Relaxed surfaces of Rh2Ni3O6 (C2/m)

Miller indices refer to the conventional cell with roughly a = 5.2 Å, b = 8.9 Å, c = 5.0 Å, beta = 110.1°. A slab's termination, or an adsorbate's site, needn't be the most stable one. Unless it was free, the lattice is the bulk crystal's, which may come from another functional.

A (131) slab (24 Ni, 48 O and 16 Rh atoms), relaxed in r2SCAN+U:
88
Lattice="8.9906 0 0 2.9939 11.875 0 0 0 20.9757" pbc="T T F"
O 6.704 2.03 7.074
O 3.698 7.954 7.072
Rh 2.246 6.643 7.242
Rh 5.251 0.711 7.251
Rh 8.271 0.758 7.266
Ni 2.282 3.561 7.293
Ni 8.277 3.929 7.348
O 9.96 5.056 7.311
Rh 5.268 6.693 7.275
Ni 8.279 9.499 7.289
Ni 5.286 9.874 7.345
O 3.659 11.014 7.345
O 6.967 10.993 7.314
O 3.907 2.311 7.41
O 9.557 2.381 7.384
Ni 5.336 3.658 7.426
O 6.654 5.079 7.356
O 3.792 5.216 7.381
O 9.9 8.244 7.401
O 6.553 8.314 7.382
Ni 11.33 9.596 7.417
O 9.785 11.157 7.376
O 8.384 0.718 9.237
O 2.281 3.643 9.302
O 5.367 6.649 9.254
O 8.272 9.558 9.291
Rh 3.775 2.246 9.445
Rh 0.748 2.252 9.414
O 8.393 3.824 9.428
Ni 6.789 5.188 9.377
Ni 9.776 5.223 9.357
Ni 3.719 5.277 9.426
Rh 6.74 8.186 9.412
Rh 9.773 8.179 9.438
O 5.401 9.761 9.43
Ni 3.796 11.124 9.368
Ni 6.785 11.16 9.352
Ni 9.734 11.22 9.436
O 5.162 0.676 9.486
O 5.099 3.836 9.471
O 2.173 6.596 9.525
O 11.108 9.755 9.451
O 2.273 0.816 9.585
O 8.265 6.749 9.584
O 6.755 5.191 11.399
O 3.763 11.126 11.387
Ni 5.299 0.721 11.546
O 0.635 2.184 11.524
O 3.921 2.184 11.52
O 6.642 8.133 11.521
O 9.917 8.123 11.516
Rh 11.256 9.69 11.534
O 9.871 11.26 11.495
Ni 2.238 0.812 11.609
Ni 8.251 0.779 11.629
Rh 5.257 3.755 11.551
Rh 8.281 3.753 11.557
Ni 2.29 6.65 11.551
Ni 5.264 6.733 11.638
Ni 8.236 6.757 11.612
Rh 5.291 9.693 11.558
O 6.752 2.371 11.666
O 3.882 5.312 11.688
O 9.636 5.292 11.736
O 3.764 8.306 11.673
O 6.651 11.225 11.732
O 5.261 0.776 13.599
O 2.375 0.913 13.619
Ni 0.774 2.106 13.629
Ni 3.664 2.353 13.56
O 8.45 3.625 13.577
O 5.121 3.683 13.584
O 2.258 6.688 13.61
O 5.082 6.892 13.637
O 8.37 6.871 13.621
Ni 6.76 8.021 13.628
Ni 9.692 8.277 13.561
O 5.478 9.566 13.579
O 11.13 9.618 13.566
O 8.077 0.945 13.651
Ni 6.749 2.421 13.68
Rh 9.751 5.226 13.712
Rh 3.781 5.274 13.714
Ni 3.761 8.365 13.68
Rh 6.765 11.184 13.705
Rh 9.787 11.224 13.72
O 2.285 3.894 13.931
O 8.333 9.906 13.909

A (131) slab (24 Ni, 48 O and 16 Rh atoms), relaxed in r2SCAN+U:
88
Lattice="8.9906 0 0 2.9939 11.875 0 0 0 20.9757" pbc="T T F"
O 6.644 1.974 7.092
O 3.792 8.062 7.054
Rh 5.195 0.68 7.212
Rh 8.25 0.759 7.252
O 9.508 2.417 7.348
Ni 2.278 3.574 7.29
Ni 8.297 3.949 7.271
O 9.946 5.046 7.317
Rh 2.263 6.685 7.266
Rh 5.292 6.704 7.266
Ni 8.27 9.513 7.302
Ni 5.238 9.792 7.278
O 6.902 10.978 7.32
O 3.882 2.31 7.406
Ni 5.344 3.638 7.422
O 6.682 5.043 7.355
O 3.781 5.259 7.364
O 6.554 8.339 7.405
O 9.895 8.261 7.393
Ni 11.342 9.604 7.415
O 3.679 11.011 7.351
O 9.763 11.137 7.366
O 8.378 0.706 9.218
O 5.399 6.63 9.24
O 2.262 3.639 9.293
Ni 9.75 5.197 9.332
O 2.138 6.622 9.269
O 8.263 9.569 9.313
Ni 6.746 11.15 9.35
Rh 0.725 2.245 9.397
Rh 3.764 2.238 9.445
Ni 6.804 5.159 9.368
Ni 3.739 5.269 9.423
Rh 6.731 8.187 9.428
Rh 9.764 8.181 9.429
Ni 3.806 11.109 9.358
Ni 9.708 11.216 9.424
O 5.131 0.663 9.525
O 5.112 3.803 9.456
O 8.377 3.806 9.513
O 5.392 9.748 9.534
O 11.105 9.75 9.455
O 2.265 0.81 9.586
O 8.267 6.744 9.576
O 6.767 5.189 11.404
O 3.864 5.34 11.434
O 3.768 11.125 11.396
Ni 5.301 0.715 11.55
O 0.652 2.179 11.476
O 3.922 2.183 11.526
Rh 5.261 3.757 11.54
O 9.933 8.105 11.508
Rh 11.258 9.702 11.531
O 9.899 11.277 11.488
Ni 2.231 0.832 11.624
Ni 8.266 0.788 11.629
Rh 8.31 3.748 11.584
Ni 2.328 6.666 11.562
Ni 5.254 6.713 11.617
Ni 8.245 6.746 11.601
O 6.639 8.111 11.561
Rh 5.3 9.694 11.594
O 6.77 2.379 11.699
O 9.67 5.293 11.74
O 3.764 8.292 11.685
O 6.639 11.229 11.776
O 5.243 0.803 13.624
O 2.355 0.934 13.646
Ni 3.706 2.334 13.567
O 8.51 3.585 13.633
O 5.137 3.696 13.575
O 2.238 6.727 13.606
O 8.376 6.861 13.623
Ni 6.741 7.974 13.641
Ni 9.696 8.287 13.551
O 5.489 9.534 13.647
O 11.137 9.632 13.573
O 8.093 0.962 13.7
Ni 0.755 2.07 13.716
Ni 6.754 2.442 13.697
Rh 9.765 5.236 13.715
O 5.055 6.845 13.665
Ni 3.754 8.374 13.69
Rh 6.76 11.185 13.74
Rh 3.791 5.288 13.761
Rh 9.809 11.245 13.778
O 2.347 3.973 13.871
O 8.357 9.957 13.915

A (131) slab with OH added as an adsorbate (1 H, 24 Ni, 49 O and 16 Rh atoms, net moment 1 μB), relaxed in r2SCAN+U with the first 22 atoms held:
90
Lattice="8.9906 0 0 2.9939 11.875 0 0 0 20.9757" pbc="T T F"
O 6.778 2.135 5.804
O 3.671 7.942 5.816
Rh 5.269 0.746 6.014
Rh 8.285 0.766 6.002
Ni 2.27 3.567 6.033
O 9.931 5.043 6.045
Rh 2.22 6.632 5.983
Rh 5.249 6.695 6.027
Ni 8.277 9.512 6.029
O 3.904 2.324 6.134
O 9.582 2.364 6.136
Ni 8.229 3.855 6.086
O 6.64 5.095 6.102
O 3.772 5.219 6.13
O 9.888 8.249 6.146
O 6.542 8.314 6.13
Ni 5.292 9.882 6.087
O 3.662 10.996 6.093
O 6.969 10.994 6.065
O 9.768 11.198 6.111
Ni 5.341 3.666 6.159
Ni 11.34 9.58 6.158
O 5.157 0.693 8.027
O 8.402 0.702 7.979
O 5.352 6.645 8
O 8.263 9.559 8.037
O 2.287 3.639 8.054
Ni 6.784 5.185 8.119
Ni 9.758 5.221 8.085
Ni 3.801 11.115 8.097
Ni 6.78 11.146 8.087
Rh 0.755 2.247 8.16
Rh 3.778 2.244 8.172
O 5.097 3.836 8.219
O 8.391 3.818 8.182
Ni 3.711 5.273 8.173
Rh 6.721 8.178 8.159
Rh 9.761 8.173 8.186
O 11.11 9.735 8.19
O 5.383 9.753 8.154
Ni 9.748 11.212 8.16
O 2.28 0.812 8.317
O 2.157 6.585 8.278
O 8.241 6.761 8.347
O 3.798 11.086 10.123
O 6.754 5.177 10.151
O 6.642 8.114 10.207
O 9.893 11.279 10.168
Ni 5.336 0.716 10.291
Ni 2.257 0.799 10.343
O 0.652 2.178 10.278
O 3.945 2.152 10.25
Rh 5.26 3.741 10.298
Rh 8.285 3.75 10.304
Ni 2.283 6.629 10.301
O 9.921 8.115 10.268
Rh 5.306 9.655 10.276
Rh 11.264 9.677 10.271
Ni 8.271 0.779 10.357
O 6.753 2.345 10.414
Ni 5.295 6.719 10.439
Ni 8.204 6.78 10.396
O 3.772 8.286 10.427
O 6.684 11.227 10.412
O 3.899 5.303 10.456
O 9.612 5.303 10.498
O 5.455 9.605 12.197
O 5.247 0.725 12.335
Ni 3.705 2.279 12.311
O 5.132 3.64 12.333
O 8.45 3.629 12.321
Ni 9.656 8.282 12.307
O 11.143 9.601 12.298
O 2.409 0.835 12.351
O 8.119 0.955 12.414
Ni 0.825 2.128 12.371
Ni 6.781 2.42 12.434
O 2.274 6.657 12.357
O 8.366 6.839 12.393
O 5.044 6.857 12.436
Ni 3.716 8.314 12.433
Rh 6.78 11.077 12.417
Rh 3.764 5.222 12.466
Rh 9.741 5.223 12.468
O 8.434 9.935 12.469
Rh 9.828 11.242 12.458
O 2.262 3.823 12.657
Ni 6.703 7.92 12.784
O 6.859 8.926 14.38
H 6.213 8.711 15.06

A (131) slab with OH added as an adsorbate (1 H, 24 Ni, 49 O and 16 Rh atoms, net moment 1 μB), relaxed in r2SCAN+U with the first 22 atoms held:
90
Lattice="8.9906 0 0 2.9939 11.875 0 0 0 20.9757" pbc="T T F"
O 6.778 2.135 5.804
O 3.671 7.942 5.816
Rh 5.269 0.746 6.014
Rh 8.285 0.766 6.002
Ni 2.27 3.567 6.033
O 9.931 5.043 6.045
Rh 2.22 6.632 5.983
Rh 5.249 6.695 6.027
Ni 8.277 9.512 6.029
O 3.904 2.324 6.134
O 9.582 2.364 6.136
Ni 8.229 3.855 6.086
O 6.64 5.095 6.102
O 3.772 5.219 6.13
O 9.888 8.249 6.146
O 6.542 8.314 6.13
Ni 5.292 9.882 6.087
O 3.662 10.996 6.093
O 6.969 10.994 6.065
O 9.768 11.198 6.111
Ni 5.341 3.666 6.159
Ni 11.34 9.58 6.158
O 5.156 0.69 8.027
O 8.403 0.701 7.977
O 5.351 6.644 8.004
O 8.261 9.561 8.038
O 2.288 3.638 8.054
Ni 6.786 5.186 8.115
Ni 9.755 5.224 8.085
Ni 3.801 11.112 8.102
Ni 6.779 11.143 8.084
Rh 0.756 2.246 8.159
Rh 3.778 2.242 8.17
O 5.097 3.833 8.213
O 8.393 3.816 8.181
Ni 3.707 5.269 8.171
Rh 6.722 8.179 8.158
Rh 9.759 8.177 8.187
O 11.11 9.738 8.193
O 5.382 9.752 8.168
Ni 9.751 11.216 8.163
O 2.283 0.808 8.317
O 2.155 6.589 8.276
O 8.244 6.762 8.348
O 6.754 5.177 10.143
O 3.802 11.091 10.131
O 3.948 2.149 10.247
O 6.635 8.11 10.205
O 9.892 11.284 10.175
Ni 5.343 0.721 10.29
Ni 2.26 0.795 10.341
O 0.657 2.182 10.276
Rh 5.262 3.741 10.289
Rh 8.286 3.753 10.3
Ni 2.274 6.637 10.3
O 9.912 8.126 10.272
Rh 5.31 9.654 10.294
Rh 11.263 9.682 10.277
Ni 8.279 0.78 10.368
O 6.756 2.349 10.41
O 3.884 5.294 10.43
Ni 5.276 6.718 10.395
Ni 8.198 6.783 10.398
O 3.767 8.297 10.435
O 6.694 11.213 10.427
O 9.609 5.311 10.494
O 5.489 9.596 12.225
O 5.257 0.744 12.333
O 2.417 0.843 12.343
Ni 3.705 2.292 12.304
O 5.133 3.649 12.323
O 8.45 3.64 12.319
Ni 9.641 8.3 12.307
O 11.141 9.609 12.305
O 8.135 0.97 12.408
Ni 0.837 2.151 12.369
Ni 6.787 2.43 12.43
Rh 3.76 5.221 12.445
O 2.274 6.663 12.351
O 5.03 6.833 12.379
O 8.367 6.84 12.399
Ni 3.723 8.316 12.443
Rh 6.791 11.11 12.42
Rh 9.74 5.231 12.465
Rh 9.842 11.258 12.473
O 8.438 9.963 12.569
O 2.255 3.818 12.657
Ni 6.661 7.863 12.793
O 6.632 8.615 14.492
H 7.228 8.194 15.119

A (131) slab with OH added as an adsorbate (1 H, 24 Ni, 49 O and 16 Rh atoms, net moment 1 μB), relaxed in r2SCAN+U with the first 22 atoms held:
90
Lattice="8.9906 0 0 2.9939 11.875 0 0 0 20.9757" pbc="T T F"
O 6.778 2.135 5.804
O 3.671 7.942 5.816
Rh 5.269 0.746 6.014
Rh 8.285 0.766 6.002
Ni 2.27 3.567 6.033
O 9.931 5.043 6.045
Rh 2.22 6.632 5.983
Rh 5.249 6.695 6.027
Ni 8.277 9.512 6.029
O 3.904 2.324 6.134
O 9.582 2.364 6.136
Ni 8.229 3.855 6.086
O 6.64 5.095 6.102
O 3.772 5.219 6.13
O 9.888 8.249 6.146
O 6.542 8.314 6.13
Ni 5.292 9.882 6.087
O 3.662 10.996 6.093
O 6.969 10.994 6.065
O 9.768 11.198 6.111
Ni 5.341 3.666 6.159
Ni 11.34 9.58 6.158
O 5.152 0.689 8.024
O 8.405 0.705 7.978
O 5.352 6.646 8.005
O 8.264 9.562 8.036
O 2.29 3.639 8.053
Ni 6.787 5.192 8.112
Ni 9.754 5.23 8.084
Ni 3.802 11.113 8.104
Ni 6.775 11.14 8.08
Rh 0.759 2.248 8.158
Rh 3.778 2.242 8.169
O 5.095 3.834 8.211
O 8.395 3.817 8.182
Ni 3.702 5.266 8.174
Rh 6.724 8.179 8.157
Rh 9.762 8.178 8.187
O 5.385 9.749 8.168
O 11.11 9.741 8.196
Ni 9.744 11.212 8.161
O 2.283 0.808 8.318
O 2.158 6.592 8.276
O 8.253 6.755 8.342
O 6.754 5.178 10.138
O 3.781 11.111 10.127
O 3.95 2.148 10.247
O 6.633 8.116 10.212
O 9.89 11.293 10.164
Ni 5.34 0.713 10.293
Ni 2.26 0.799 10.342
Ni 8.285 0.789 10.344
O 0.657 2.192 10.274
Rh 5.262 3.745 10.284
Rh 8.284 3.755 10.295
Ni 2.279 6.649 10.296
O 9.914 8.13 10.272
Rh 5.305 9.666 10.298
Rh 11.259 9.692 10.275
O 6.757 2.354 10.404
O 3.886 5.298 10.427
Ni 5.274 6.726 10.387
Ni 8.202 6.787 10.388
O 3.758 8.303 10.429
O 9.612 5.305 10.485
O 6.683 11.218 10.45
O 5.265 0.763 12.339
O 2.402 0.863 12.346
Ni 3.712 2.294 12.305
O 8.443 3.631 12.311
O 5.135 3.657 12.317
O 2.258 6.652 12.348
Ni 9.648 8.307 12.305
O 5.471 9.576 12.261
O 11.146 9.636 12.3
O 8.116 0.949 12.381
Ni 0.846 2.161 12.358
Ni 6.77 2.43 12.417
Rh 3.751 5.22 12.439
O 5.021 6.831 12.375
O 8.388 6.837 12.384
Ni 3.747 8.334 12.435
Rh 6.782 11.126 12.427
Rh 9.731 5.233 12.458
O 8.447 9.996 12.487
Rh 9.866 11.263 12.495
O 2.24 3.802 12.646
Ni 6.664 7.889 12.744
O 6.837 8.584 14.461
H 7.412 8.053 15.02

A (131) slab with OH added as an adsorbate (1 H, 24 Ni, 49 O and 16 Rh atoms, net moment 1.2 μB), relaxed in r2SCAN+U with the first 22 atoms held:
90
Lattice="8.9906 0 0 2.9939 11.875 0 0 0 20.9757" pbc="T T F"
O 6.778 2.135 5.804
O 3.671 7.942 5.816
Rh 5.269 0.746 6.014
Rh 8.285 0.766 6.002
Ni 2.27 3.567 6.033
O 9.931 5.043 6.045
Rh 2.22 6.632 5.983
Rh 5.249 6.695 6.027
Ni 8.277 9.512 6.029
O 3.904 2.324 6.134
O 9.582 2.364 6.136
Ni 8.229 3.855 6.086
O 6.64 5.095 6.102
O 3.772 5.219 6.13
O 9.888 8.249 6.146
O 6.542 8.314 6.13
Ni 5.292 9.882 6.087
O 3.662 10.996 6.093
O 6.969 10.994 6.065
O 9.768 11.198 6.111
Ni 5.341 3.666 6.159
Ni 11.34 9.58 6.158
O 5.154 0.691 8.024
O 8.404 0.703 7.977
O 5.351 6.644 8.004
O 8.261 9.56 8.037
O 2.288 3.639 8.054
Ni 6.785 5.187 8.116
Ni 9.757 5.225 8.084
Ni 3.8 11.112 8.101
Ni 6.777 11.145 8.082
Rh 0.757 2.247 8.159
Rh 3.779 2.243 8.17
O 5.096 3.834 8.213
O 8.394 3.818 8.181
Ni 3.707 5.27 8.171
Rh 6.721 8.18 8.16
Rh 9.76 8.176 8.188
O 11.111 9.737 8.194
O 5.381 9.753 8.166
Ni 9.747 11.212 8.164
O 2.282 0.809 8.316
O 2.157 6.588 8.277
O 8.244 6.762 8.348
O 6.754 5.178 10.144
O 3.799 11.091 10.131
O 3.95 2.148 10.247
O 6.636 8.111 10.209
O 9.893 11.285 10.169
Ni 5.343 0.714 10.297
Ni 2.26 0.8 10.34
O 0.655 2.185 10.275
Rh 5.261 3.742 10.29
Rh 8.285 3.753 10.3
Ni 2.278 6.637 10.3
O 9.918 8.122 10.268
Rh 5.309 9.658 10.293
Rh 11.26 9.685 10.279
Ni 8.279 0.786 10.358
O 6.756 2.35 10.407
O 3.887 5.295 10.438
Ni 5.278 6.72 10.403
Ni 8.2 6.784 10.398
O 3.767 8.297 10.433
O 6.688 11.221 10.432
O 9.608 5.308 10.494
O 5.477 9.596 12.224
O 5.254 0.753 12.345
O 2.407 0.851 12.342
Ni 3.708 2.291 12.307
O 5.136 3.65 12.323
O 8.446 3.63 12.318
Ni 9.644 8.296 12.303
O 11.145 9.61 12.308
O 8.119 0.945 12.384
Ni 0.837 2.148 12.364
Ni 6.777 2.425 12.424
Rh 3.76 5.221 12.448
O 2.271 6.653 12.353
O 5.03 6.839 12.388
O 8.371 6.835 12.397
Ni 3.724 8.32 12.441
Rh 6.784 11.113 12.421
Rh 9.739 5.226 12.465
O 8.448 9.957 12.466
Rh 9.84 11.256 12.502
O 2.254 3.815 12.655
Ni 6.671 7.876 12.773
O 6.721 8.697 14.443
H 7.27 8.251 15.094

A (131) slab with O added as an adsorbate (24 Ni, 49 O and 16 Rh atoms, net moment 2 μB), relaxed in r2SCAN+U with the first 22 atoms held:
89
Lattice="8.9906 0 0 2.9939 11.875 0 0 0 20.9757" pbc="T T F"
O 6.778 2.135 5.804
O 3.671 7.942 5.816
Rh 5.269 0.746 6.014
Rh 8.285 0.766 6.002
Ni 2.27 3.567 6.033
O 9.931 5.043 6.045
Rh 2.22 6.632 5.983
Rh 5.249 6.695 6.027
Ni 8.277 9.512 6.029
O 3.904 2.324 6.134
O 9.582 2.364 6.136
Ni 8.229 3.855 6.086
O 6.64 5.095 6.102
O 3.772 5.219 6.13
O 9.888 8.249 6.146
O 6.542 8.314 6.13
Ni 5.292 9.882 6.087
O 3.662 10.996 6.093
O 6.969 10.994 6.065
O 9.768 11.198 6.111
Ni 5.341 3.666 6.159
Ni 11.34 9.58 6.158
O 5.154 0.69 8.028
O 8.405 0.703 7.976
O 5.352 6.645 8.009
O 8.263 9.564 8.036
O 2.289 3.639 8.052
Ni 6.786 5.19 8.11
Ni 9.754 5.23 8.081
Ni 3.802 11.111 8.108
Ni 6.778 11.14 8.086
Rh 0.758 2.247 8.159
Rh 3.776 2.242 8.168
O 5.093 3.832 8.208
O 8.394 3.816 8.178
Ni 3.699 5.265 8.172
Rh 6.724 8.181 8.158
Rh 9.761 8.181 8.186
O 11.111 9.745 8.195
O 5.385 9.751 8.186
Ni 9.749 11.217 8.163
O 2.281 0.808 8.32
O 2.156 6.593 8.275
O 8.254 6.755 8.334
O 6.754 5.18 10.134
O 3.785 11.107 10.136
O 3.947 2.154 10.242
O 6.635 8.116 10.22
O 9.89 11.293 10.176
Ni 5.344 0.728 10.283
Ni 2.26 0.8 10.344
O 0.655 2.191 10.273
Rh 5.261 3.748 10.281
Rh 8.285 3.756 10.292
Ni 2.274 6.652 10.295
O 9.908 8.134 10.272
Rh 5.309 9.665 10.315
Rh 11.259 9.693 10.278
Ni 8.284 0.783 10.363
O 6.756 2.359 10.403
O 3.882 5.302 10.422
Ni 5.266 6.729 10.37
Ni 8.203 6.783 10.37
O 3.76 8.306 10.433
O 6.685 11.213 10.438
O 9.617 5.305 10.484
O 5.262 0.779 12.324
O 2.406 0.878 12.346
Ni 3.711 2.307 12.3
O 8.445 3.649 12.305
O 5.133 3.667 12.313
O 2.261 6.666 12.345
Ni 9.633 8.315 12.309
O 5.498 9.56 12.296
O 11.131 9.629 12.304
O 8.131 0.987 12.406
Ni 0.834 2.16 12.364
Ni 6.778 2.439 12.422
Rh 3.754 5.228 12.435
O 5.023 6.84 12.365
O 8.376 6.837 12.357
Ni 3.728 8.332 12.433
Rh 6.802 11.146 12.419
Rh 9.727 5.239 12.455
Rh 9.853 11.27 12.483
O 2.245 3.828 12.637
O 8.425 9.997 12.567
Ni 6.67 7.857 12.726
O 6.991 8.234 14.472

A (131) slab with O added as an adsorbate (24 Ni, 49 O and 16 Rh atoms), relaxed in r2SCAN+U with the first 22 atoms held:
89
Lattice="8.9906 0 0 2.9939 11.875 0 0 0 20.9757" pbc="T T F"
O 6.778 2.135 5.804
O 3.671 7.942 5.816
Rh 5.269 0.746 6.014
Rh 8.285 0.766 6.002
Ni 2.27 3.567 6.033
O 9.931 5.043 6.045
Rh 2.22 6.632 5.983
Rh 5.249 6.695 6.027
Ni 8.277 9.512 6.029
O 3.904 2.324 6.134
O 9.582 2.364 6.136
Ni 8.229 3.855 6.086
O 6.64 5.095 6.102
O 3.772 5.219 6.13
O 9.888 8.249 6.146
O 6.542 8.314 6.13
Ni 5.292 9.882 6.087
O 3.662 10.996 6.093
O 6.969 10.994 6.065
O 9.768 11.198 6.111
Ni 5.341 3.666 6.159
Ni 11.34 9.58 6.158
O 5.147 0.691 8.03
O 8.39 0.701 7.98
O 5.374 6.656 8.002
O 8.267 9.573 8.034
O 2.276 3.63 8.051
Ni 6.791 5.184 8.106
Ni 9.76 5.219 8.073
Ni 3.792 11.113 8.107
Ni 6.769 11.144 8.083
Rh 0.752 2.241 8.161
Rh 3.771 2.245 8.166
O 5.104 3.82 8.198
O 8.396 3.81 8.191
Ni 3.721 5.279 8.181
O 2.146 6.602 8.247
Rh 6.739 8.187 8.153
Rh 9.761 8.18 8.177
O 5.39 9.748 8.188
O 11.105 9.746 8.194
Ni 9.736 11.212 8.16
O 2.277 0.803 8.32
O 8.26 6.748 8.319
O 6.767 5.171 10.128
O 3.753 11.121 10.132
O 9.843 11.273 10.184
Ni 5.316 0.726 10.278
Ni 2.243 0.807 10.344
Ni 8.239 0.768 10.348
O 0.643 2.166 10.304
O 3.924 2.164 10.254
Rh 8.28 3.735 10.306
Rh 5.259 3.753 10.266
O 3.921 5.359 10.271
Ni 2.282 6.642 10.275
Ni 5.268 6.746 10.342
Ni 8.23 6.745 10.336
O 6.648 8.138 10.282
O 9.901 8.114 10.259
Rh 5.281 9.686 10.302
Rh 11.239 9.688 10.274
O 6.739 2.337 10.413
O 3.745 8.317 10.418
O 9.622 5.264 10.498
O 6.656 11.218 10.456
O 5.227 0.757 12.327
Ni 3.762 2.261 12.315
O 8.439 3.597 12.339
O 5.107 3.673 12.294
O 2.226 6.673 12.322
Ni 9.667 8.276 12.288
O 5.458 9.538 12.328
O 11.106 9.613 12.308
O 2.377 0.902 12.371
O 8.04 0.917 12.402
Ni 0.712 1.999 12.392
Ni 6.746 2.435 12.422
Rh 3.74 5.247 12.404
O 5.036 6.854 12.364
O 8.349 6.863 12.355
Ni 6.711 7.974 12.375
Ni 3.729 8.336 12.423
Rh 6.752 11.149 12.436
Rh 9.696 5.265 12.482
Rh 9.77 11.206 12.472
O 8.319 9.899 12.634
O 2.237 3.901 12.739
O 2.767 4.371 13.985

A (131) slab with O added as an adsorbate (24 Ni, 49 O and 16 Rh atoms, net moment 2 μB), relaxed in r2SCAN+U with the first 22 atoms held:
89
Lattice="8.9906 0 0 2.9939 11.875 0 0 0 20.9757" pbc="T T F"
O 6.778 2.135 5.804
O 3.671 7.942 5.816
Rh 5.269 0.746 6.014
Rh 8.285 0.766 6.002
Ni 2.27 3.567 6.033
O 9.931 5.043 6.045
Rh 2.22 6.632 5.983
Rh 5.249 6.695 6.027
Ni 8.277 9.512 6.029
O 3.904 2.324 6.134
O 9.582 2.364 6.136
Ni 8.229 3.855 6.086
O 6.64 5.095 6.102
O 3.772 5.219 6.13
O 9.888 8.249 6.146
O 6.542 8.314 6.13
Ni 5.292 9.882 6.087
O 3.662 10.996 6.093
O 6.969 10.994 6.065
O 9.768 11.198 6.111
Ni 5.341 3.666 6.159
Ni 11.34 9.58 6.158
O 5.156 0.692 8.023
O 8.403 0.702 7.974
O 5.353 6.646 8.009
O 8.262 9.562 8.037
O 2.288 3.639 8.053
Ni 6.786 5.187 8.114
Ni 9.755 5.228 8.083
Ni 3.803 11.115 8.106
Ni 6.778 11.145 8.084
Rh 0.756 2.248 8.159
Rh 3.777 2.245 8.17
O 5.095 3.836 8.212
O 8.394 3.818 8.177
Ni 3.705 5.271 8.171
Rh 6.724 8.181 8.16
Rh 9.761 8.179 8.186
O 11.112 9.74 8.191
O 5.384 9.753 8.177
Ni 9.752 11.217 8.162
O 2.283 0.809 8.319
O 2.156 6.591 8.276
O 8.248 6.76 8.342
O 6.755 5.183 10.14
O 3.799 11.101 10.133
O 3.948 2.155 10.244
O 6.64 8.116 10.213
O 9.892 11.288 10.174
Ni 5.348 0.731 10.282
Ni 2.26 0.801 10.342
O 0.658 2.188 10.273
Rh 5.263 3.748 10.288
Rh 8.289 3.758 10.297
Ni 2.276 6.643 10.298
O 9.915 8.131 10.271
Rh 5.316 9.663 10.308
Rh 11.265 9.689 10.274
Ni 8.281 0.785 10.37
O 6.758 2.357 10.408
O 3.885 5.3 10.432
Ni 5.275 6.725 10.383
Ni 8.204 6.784 10.383
O 3.771 8.304 10.431
O 6.695 11.218 10.433
O 9.614 5.314 10.491
O 5.264 0.763 12.323
O 2.418 0.862 12.345
Ni 3.71 2.304 12.299
O 8.45 3.648 12.315
O 5.136 3.659 12.321
O 2.274 6.667 12.348
Ni 9.635 8.316 12.3
O 5.507 9.591 12.264
O 11.138 9.616 12.304
O 8.134 0.98 12.406
Ni 0.834 2.156 12.371
Ni 6.787 2.442 12.43
Rh 3.761 5.231 12.443
O 5.031 6.847 12.372
O 8.363 6.85 12.374
Ni 3.71 8.32 12.432
Rh 6.803 11.136 12.419
Rh 9.735 5.24 12.465
Rh 9.842 11.269 12.473
O 2.252 3.839 12.648
O 8.435 9.977 12.573
Ni 6.672 7.864 12.739
O 6.787 8.475 14.448

A (131) slab with O added as an adsorbate (24 Ni, 49 O and 16 Rh atoms, net moment 0.1 μB), relaxed in r2SCAN+U with the first 22 atoms held:
89
Lattice="8.9906 0 0 2.9939 11.875 0 0 0 20.9757" pbc="T T F"
O 6.778 2.135 5.804
O 3.671 7.942 5.816
Rh 5.269 0.746 6.014
Rh 8.285 0.766 6.002
Ni 2.27 3.567 6.033
O 9.931 5.043 6.045
Rh 2.22 6.632 5.983
Rh 5.249 6.695 6.027
Ni 8.277 9.512 6.029
O 3.904 2.324 6.134
O 9.582 2.364 6.136
Ni 8.229 3.855 6.086
O 6.64 5.095 6.102
O 3.772 5.219 6.13
O 9.888 8.249 6.146
O 6.542 8.314 6.13
Ni 5.292 9.882 6.087
O 3.662 10.996 6.093
O 6.969 10.994 6.065
O 9.768 11.198 6.111
Ni 5.341 3.666 6.159
Ni 11.34 9.58 6.158
O 5.156 0.69 8.028
O 8.406 0.701 7.976
O 5.353 6.646 8.003
O 8.263 9.563 8.038
O 2.289 3.638 8.053
Ni 6.788 5.187 8.114
Ni 9.757 5.226 8.083
Ni 3.803 11.11 8.106
Ni 6.779 11.143 8.084
Rh 0.758 2.246 8.16
Rh 3.778 2.243 8.17
O 5.097 3.834 8.21
O 8.396 3.817 8.177
Ni 3.707 5.271 8.172
Rh 6.723 8.181 8.157
Rh 9.761 8.178 8.189
O 11.114 9.738 8.193
O 5.382 9.753 8.178
Ni 9.753 11.215 8.161
O 2.284 0.808 8.319
O 2.156 6.591 8.279
O 8.247 6.764 8.346
O 6.758 5.179 10.139
O 3.806 11.092 10.138
O 3.953 2.15 10.244
O 6.642 8.112 10.197
O 9.897 11.286 10.168
Ni 5.354 0.727 10.28
Ni 2.265 0.794 10.341
O 0.662 2.184 10.274
Rh 5.267 3.743 10.285
Rh 8.292 3.756 10.296
Ni 2.277 6.64 10.301
O 9.915 8.127 10.275
Rh 5.322 9.651 10.31
Rh 11.267 9.683 10.28
Ni 8.287 0.779 10.367
O 6.764 2.353 10.406
O 3.89 5.297 10.427
Ni 5.283 6.721 10.39
Ni 8.201 6.788 10.394
O 3.772 8.299 10.438
O 6.7 11.207 10.424
O 9.613 5.314 10.494
O 5.273 0.759 12.321
O 2.426 0.851 12.342
Ni 3.714 2.299 12.302
O 8.453 3.646 12.313
O 5.141 3.655 12.317
O 2.281 6.657 12.348
Ni 9.626 8.308 12.313
O 5.516 9.584 12.257
O 11.141 9.608 12.309
O 8.146 0.98 12.407
Ni 0.843 2.157 12.369
Ni 6.794 2.438 12.427
Rh 3.763 5.22 12.44
O 5.031 6.831 12.369
O 8.366 6.835 12.384
Ni 3.718 8.309 12.44
Rh 6.812 11.128 12.413
Rh 9.74 5.235 12.464
Rh 9.857 11.27 12.475
O 8.452 9.989 12.578
O 2.259 3.819 12.652
Ni 6.659 7.806 12.842
O 6.783 8.414 14.492
